Relaxed structures: Au(111) on Ti-ended Ti3SiC2(0001) (312 MAX structure)

The metal film is strained to fit the substrate, and the learned potential PET-MAD placed it. DFT then relaxed the substrate's upper half and the film's two nearest planes, with the rest of the film rigid.

The strained film alone (36 Au atoms), relaxed in r2SCAN+rVV10:
36
Lattice="1.5308 7.9541 0 -7.6538 2.6514 0 0 0 36.4" pbc="T T F"
Au -7.189 4.449 23.546
Au -5.288 9.377 23.524
Au -2.051 2.782 23.583
Au -4.638 3.57 23.565
Au 0.107 4.831 23.573
Au -2.45 5.755 23.58
Au -5.06 6.445 23.561
Au -0.142 7.741 23.586
Au -2.692 8.649 23.591
Au -4.357 8.038 25.947
Au -1.098 1.328 25.975
Au -3.652 2.203 25.974
Au -6.222 3.02 25.951
Au -1.473 4.293 25.976
Au -4.04 5.129 25.97
Au -6.595 6.006 25.981
Au 0.759 6.317 25.995
Au -1.786 7.225 25.984
Au -0.482 2.837 28.319
Au -3.033 3.721 28.319
Au -5.584 4.605 28.319
Au -0.822 5.783 28.319
Au -3.373 6.667 28.319
Au -5.924 7.551 28.319
Au 1.389 7.845 28.319
Au -1.162 8.729 28.319
Au -3.713 9.613 28.319
Au -2.069 2.444 30.686
Au -4.62 3.328 30.686
Au -7.172 4.212 30.686
Au 0.142 4.507 30.686
Au -2.409 5.39 30.686
Au -4.961 6.274 30.686
Au -0.198 7.452 30.686
Au -2.749 8.336 30.686
Au -5.301 9.22 30.686

The substrate's slab alone (32 C, 16 Si and 48 Ti atoms), relaxed in r2SCAN+rVV10:
96
Lattice="1.5308 7.9541 0 -7.6538 2.6514 0 0 0 36.4" pbc="T T F"
Si -4.594 2.65 5.5
Si -1.532 2.65 5.5
Si -6.125 5.301 5.5
Si -3.063 5.301 5.5
Si -0.002 5.301 5.5
Si -4.594 7.952 5.5
Si -1.532 7.952 5.5
Si 1.529 7.952 5.5
Ti -1.531 0.884 7.644
Ti -6.123 3.535 7.644
Ti -3.062 3.535 7.644
Ti 0 3.535 7.644
Ti -4.593 6.186 7.644
Ti -1.531 6.186 7.644
Ti -6.123 8.838 7.644
Ti -3.062 8.838 7.644
C -3.062 1.767 8.748
C 0 1.767 8.748
C -4.592 4.419 8.748
C -1.531 4.419 8.748
C -6.123 7.07 8.748
C -3.062 7.07 8.748
C 0 7.07 8.748
C -4.592 9.721 8.748
Ti 0 0 10.032
Ti -4.592 2.651 10.032
Ti -1.531 2.651 10.032
Ti -6.123 5.303 10.032
Ti -3.061 5.303 10.032
Ti 0 5.303 10.032
Ti -4.592 7.954 10.032
Ti -1.531 7.954 10.032
C -1.531 0.884 11.312
C -6.123 3.535 11.312
C -3.062 3.535 11.312
C 0 3.535 11.312
C -4.592 6.186 11.312
C -1.531 6.186 11.312
C -6.123 8.838 11.312
C -3.062 8.838 11.312
Ti -3.061 1.768 12.421
Ti 0 1.768 12.421
Ti -4.592 4.419 12.421
Ti -1.531 4.419 12.421
Ti -6.123 7.07 12.421
Ti -3.062 7.07 12.421
Ti 0 7.07 12.421
Ti -4.592 9.722 12.421
Si 0 0 14.446
Si -4.592 2.651 14.446
Si -1.531 2.651 14.446
Si -6.123 5.303 14.446
Si -3.062 5.303 14.446
Si 0 5.303 14.446
Si -4.592 7.954 14.446
Si -1.531 7.954 14.446
Ti -3.061 1.767 16.487
Ti 0 1.767 16.487
Ti -4.592 4.418 16.487
Ti -1.531 4.418 16.487
Ti -6.123 7.07 16.487
Ti -3.061 7.07 16.487
Ti 0 7.07 16.487
Ti -4.592 9.721 16.487
C -1.53 0.883 17.59
C -6.123 3.534 17.59
C -3.061 3.534 17.59
C 0 3.534 17.59
C -4.592 6.186 17.59
C -1.53 6.186 17.59
C -6.123 8.837 17.59
C -3.061 8.837 17.59
Ti -7.653 2.651 18.853
Ti -4.591 2.651 18.853
Ti -1.53 2.651 18.853
Ti -6.122 5.302 18.853
Ti -3.061 5.302 18.853
Ti 0.001 5.302 18.853
Ti -4.591 7.953 18.853
Ti -1.53 7.953 18.853
C -3.061 1.767 20.187
C 0.001 1.767 20.187
C -4.591 4.418 20.187
C -1.53 4.418 20.187
C -6.122 7.069 20.187
C -3.061 7.069 20.187
C 0.001 7.069 20.187
C -4.591 9.721 20.187
Ti -1.53 0.883 21.218
Ti -6.122 3.534 21.218
Ti -3.06 3.534 21.218
Ti 0.001 3.534 21.218
Ti -4.591 6.185 21.218
Ti -1.53 6.185 21.218
Ti -6.122 8.837 21.218
Ti -3.06 8.837 21.218

The strained film alone (36 Au atoms), relaxed in r2SCAN+rVV10:
36
Lattice="1.5308 7.9541 0 -7.6538 2.6514 0 0 0 36.4" pbc="T T F"
Au -1.775 2.389 23.482
Au -4.327 3.273 23.482
Au -6.878 4.156 23.482
Au 0.436 4.451 23.482
Au -2.116 5.335 23.482
Au -4.667 6.218 23.482
Au 0.096 7.397 23.482
Au -2.456 8.281 23.482
Au -5.007 9.164 23.482
Au -0.831 1.033 25.899
Au -3.382 1.916 25.899
Au -5.934 2.8 25.899
Au -1.171 3.979 25.899
Au -3.723 4.862 25.899
Au -6.274 5.746 25.899
Au 1.04 6.041 25.899
Au -1.512 6.925 25.899
Au -4.063 7.808 25.899
Au -0.225 2.621 28.247
Au -2.776 3.505 28.247
Au -5.328 4.388 28.247
Au -0.565 5.567 28.247
Au -3.117 6.451 28.247
Au -5.668 7.334 28.247
Au -0.905 8.513 28.247
Au -3.457 9.396 28.247
Au -6.008 10.28 28.247
Au -1.813 2.228 30.614
Au -4.364 3.112 30.614
Au -6.915 3.996 30.614
Au 0.399 4.29 30.614
Au -2.153 5.174 30.614
Au -4.704 6.058 30.614
Au 0.058 7.236 30.614
Au -2.493 8.12 30.614
Au -5.044 9.004 30.614
